Relaxed structures: Pm-3m BaZrO3(100) on I4/mmm PbF4(001)

1 cell of BaZrO3(100) on 1 of PbF4(001), with [001] along [100]; the film is strained by +2.1% and +2.1% in the plane and −0.7% along its normal. The learned potential PET-MAD placed the film on the substrate, for up to three pairs of terminations. DFT then relaxed up to 6 Å on each side of the interface, with the rest of the substrate held and the rest of the film rigid, and the same atoms of each slab alone.

The interface (5 Ba, 20 F, 15 O, 5 Pb and 5 Zr atoms), relaxed in r2SCAN+rVV10:
50
Lattice="4.2807 0 0 0 4.2807 0 0 0 53.76" pbc="T T F"
F 4.27 0.003 6.665
Pb 4.277 0.001 8.62
F 4.274 2.141 8.579
F 2.136 4.276 8.579
F 0.001 0.005 10.591
F 2.142 2.143 10.642
F 2.14 0 12.615
F 0 2.14 12.615
Pb 2.14 2.14 12.615
F 0 0 14.479
F 2.14 2.14 14.596
Pb 0 0 16.46
F 2.14 0 16.46
F 0 2.14 16.46
F 2.14 2.14 18.325
F 0 0 18.442
F 2.14 0 20.306
F 0 2.14 20.306
Pb 2.14 2.14 20.306
F 4.275 4.274 22.055
F 2.142 2.141 22.298
Pb 4.252 4.258 24.079
F 4.259 2.119 24.362
F 2.113 4.265 24.362
F 4.247 4.249 26.262
Zr 4.245 4.263 28.37
O 4.241 2.099 28.524
O 2.1 4.247 28.525
Ba 2.102 2.113 30.384
O 4.24 4.24 30.437
O 4.241 2.105 32.535
O 2.1 4.245 32.535
Zr 4.241 4.246 32.5
Ba 2.1 2.104 34.583
O 4.241 4.245 34.583
O 4.241 2.104 36.665
O 2.1 4.245 36.665
Zr 4.241 4.245 36.665
Ba 2.1 2.104 38.747
O 4.241 4.245 38.747
O 4.241 2.104 40.829
O 2.1 4.245 40.829
Zr 4.241 4.245 40.829
Ba 2.103 2.105 42.865
O 4.237 4.242 42.895
O 4.242 2.102 45.005
O 2.099 4.239 45.005
Zr 4.245 4.246 45.036
Ba 2.116 2.11 46.865
O 4.223 4.235 47.052

The strained slab of Pm-3m BaZrO3(100) alone (5 Ba, 15 O and 5 Zr atoms), relaxed in r2SCAN+rVV10:
25
Lattice="4.2807 0 0 0 4.2807 0 0 0 32" pbc="T T F"
O 4.24 2.098 6.704
O 2.1 4.239 6.704
Zr 4.236 4.241 6.72
Ba 2.097 2.101 8.58
O 4.239 4.24 8.673
O 4.238 2.099 10.776
O 2.098 4.239 10.776
Zr 4.237 4.241 10.78
Ba 2.098 2.101 12.832
O 4.238 4.242 12.832
O 4.238 2.101 14.914
O 2.098 4.242 14.914
Zr 4.238 4.242 14.914
Ba 2.098 2.101 16.996
O 4.238 4.242 16.996
O 4.238 2.101 19.078
O 2.098 4.242 19.078
Zr 4.238 4.242 19.078
Ba 2.1 2.102 21.114
O 4.235 4.238 21.144
O 4.239 2.098 23.255
O 2.097 4.236 23.254
Zr 4.243 4.243 23.285
Ba 2.113 2.107 25.115
O 4.22 4.232 25.301

The interface (5 Ba, 20 F, 15 O, 5 Pb and 5 Zr atoms), relaxed in r2SCAN+rVV10:
50
Lattice="4.2807 0 0 0 4.2807 0 0 0 53.76" pbc="T T F"
F 4.27 0.003 6.904
F 4.274 2.141 8.819
F 2.136 4.276 8.818
Pb 4.277 0.001 8.86
F 0.001 0.005 10.83
F 2.142 2.143 10.881
F 2.14 0 12.854
F 0 2.14 12.854
Pb 2.14 2.14 12.854
F 0 0 14.719
F 2.14 2.14 14.836
Pb 0 0 16.7
F 2.14 0 16.7
F 0 2.14 16.7
F 2.14 2.14 18.564
F 0 0 18.681
F 2.14 0 20.545
F 0 2.14 20.545
Pb 2.14 2.14 20.545
F 4.271 0.058 22.277
F 2.076 2.071 22.559
Pb 0.295 0.46 24.238
F 0.175 2.577 24.554
F 2.414 0.349 24.705
F 0.266 0.442 26.372
Ba 2.429 0.428 28.018
O 0.867 2.573 28.279
Zr 0.55 2.571 30.24
O 0.603 0.431 30.326
O 2.755 2.571 30.331
Ba 2.728 0.431 32.319
O 0.655 2.571 32.378
O 0.627 0.431 34.434
Zr 0.627 2.571 34.434
O 2.767 2.571 34.434
Ba 2.767 0.431 36.516
O 0.627 2.571 36.516
O 0.627 0.431 38.598
Zr 0.627 2.571 38.598
O 2.767 2.571 38.598
Ba 2.767 0.431 40.68
O 0.627 2.571 40.68
O 0.629 0.431 42.74
Zr 0.621 2.567 42.731
O 2.77 2.568 42.742
O 0.632 2.57 44.839
Ba 2.763 0.429 44.935
O 0.631 0.426 46.815
Zr 0.622 2.57 46.794
O 2.776 2.567 46.815

The strained slab of Pm-3m BaZrO3(100) alone (5 Ba, 15 O and 5 Zr atoms), relaxed in r2SCAN+rVV10:
25
Lattice="4.2807 0 0 0 4.2807 0 0 0 32" pbc="T T F"
O 0.513 2.564 6.707
Ba 2.87 0.435 6.883
Zr 0.655 2.573 8.72
O 0.632 0.43 8.75
O 2.756 2.573 8.757
O 0.589 2.57 10.849
Ba 2.779 0.43 10.888
O 0.615 0.431 12.916
Zr 0.615 2.571 12.916
O 2.755 2.571 12.916
Ba 2.755 0.431 14.998
O 0.615 2.571 14.998
O 0.615 0.431 17.08
Zr 0.615 2.571 17.08
O 2.755 2.571 17.08
Ba 2.755 0.431 19.162
O 0.615 2.571 19.162
O 0.617 0.431 21.222
Zr 0.609 2.567 21.213
O 2.758 2.569 21.224
O 0.62 2.57 23.321
Ba 2.75 0.429 23.418
O 0.619 0.426 25.297
Zr 0.61 2.571 25.276
O 2.764 2.567 25.297
